Relaxed structures: P42/mnm ZnF2(100) on P42/mnm SnO2(100)

1 cell of ZnF2(100) on 1 of SnO2(100), with [001] along [001]; the film is strained by +2.3% and +1.5% in the plane and −2.9% along its normal. The learned potential PET-MAD placed the film on the substrate, for up to three pairs of terminations. DFT then relaxed up to 6 Å on each side of the interface, with the rest of the substrate held and the rest of the film rigid, and the same atoms of each slab alone.

The interface (16 F, 16 O, 8 Sn and 8 Zn atoms), relaxed in r2SCAN+rVV10:
48
Lattice="3.2048 0 0 0 4.7519 0 0 0 50.4" pbc="T T F"
O 3.204 1.725 6.721
Sn 1.601 2.321 7.756
O 0 3.425 8.615
O 1.601 0.973 9.273
Sn 3.203 0.005 10.157
O 1.601 3.822 11.065
O 0 1.451 11.617
Sn 1.602 2.376 12.529
O 0 3.3 13.453
O 1.602 0.923 13.982
Sn 0 0 14.905
O 1.602 3.828 15.829
O 0 1.452 16.358
Sn 1.602 2.376 17.281
O 0 3.3 18.205
O 1.602 0.923 18.734
Sn 0 0 19.657
O 1.602 3.829 20.576
O 0 1.449 21.112
Sn 1.603 2.378 22.026
O 0 3.313 22.935
O 1.603 0.963 23.505
Sn 0 4.741 24.398
O 1.603 3.921 25.35
F 0 1.524 25.818
Zn 1.603 2.591 26.748
F 0 3.416 27.727
F 1.603 1.085 28.053
Zn 0 0.205 29.003
F 1.603 4.085 29.948
F 0 1.699 30.329
Zn 1.603 2.584 31.264
F 0 3.47 32.203
F 1.603 1.093 32.599
Zn 0.001 0.208 33.539
F 1.604 4.074 34.478
F 0.001 1.699 34.874
Zn 1.603 2.584 35.813
F 0 3.47 36.752
F 1.603 1.093 37.148
Zn 0.001 0.208 38.088
F 1.604 4.067 39.015
F 0.002 1.688 39.437
Zn 1.604 2.589 40.366
F 0.002 3.511 41.28
F 1.602 1.195 41.778
Zn 0.004 0.16 42.691
F 1.607 4.383 43.661

The slab of P42/mnm SnO2(100) alone (16 O and 8 Sn atoms), relaxed in r2SCAN+rVV10:
24
Lattice="3.2048 0 0 0 4.7519 0 0 0 32" pbc="T T F"
O 3.204 1.725 6.626
Sn 1.601 2.321 7.66
O 0 3.425 8.52
O 1.601 0.973 9.178
Sn 3.203 0.005 10.062
O 1.601 3.822 10.97
O 0 1.451 11.521
Sn 1.602 2.376 12.434
O 0 3.3 13.358
O 1.602 0.923 13.886
Sn 0 0 14.81
O 1.602 3.828 15.734
O 0 1.452 16.262
Sn 1.602 2.376 17.186
O 0 3.3 18.11
O 1.602 0.923 18.639
Sn 0 0 19.562
O 1.603 3.824 20.474
O 0 1.444 21.023
Sn 1.603 2.38 21.931
O 0.001 3.351 22.816
O 1.603 1.052 23.474
Sn 0.001 4.692 24.33
O 1.603 4.085 25.359

The strained slab of P42/mnm ZnF2(100) alone (16 F and 8 Zn atoms), relaxed in r2SCAN+rVV10:
24
Lattice="3.2048 0 0 0 4.7519 0 0 0 32" pbc="T T F"
F 3.204 1.999 7.03
Zn 1.602 2.528 7.997
F 0 3.591 8.887
F 1.603 1.14 9.408
Zn 0 0.208 10.316
F 1.603 4.054 11.233
F 0 1.685 11.66
Zn 1.603 2.583 12.584
F 0 3.47 13.523
F 1.603 1.092 13.92
Zn 0.001 0.207 14.86
F 1.604 4.074 15.798
F 0.001 1.698 16.194
Zn 1.603 2.583 17.133
F 0 3.47 18.072
F 1.603 1.092 18.468
Zn 0.001 0.207 19.408
F 1.604 4.066 20.335
F 0.002 1.687 20.757
Zn 1.604 2.588 21.686
F 0.002 3.51 22.6
F 1.602 1.194 23.099
Zn 0.004 0.159 24.012
F 1.607 4.382 24.981
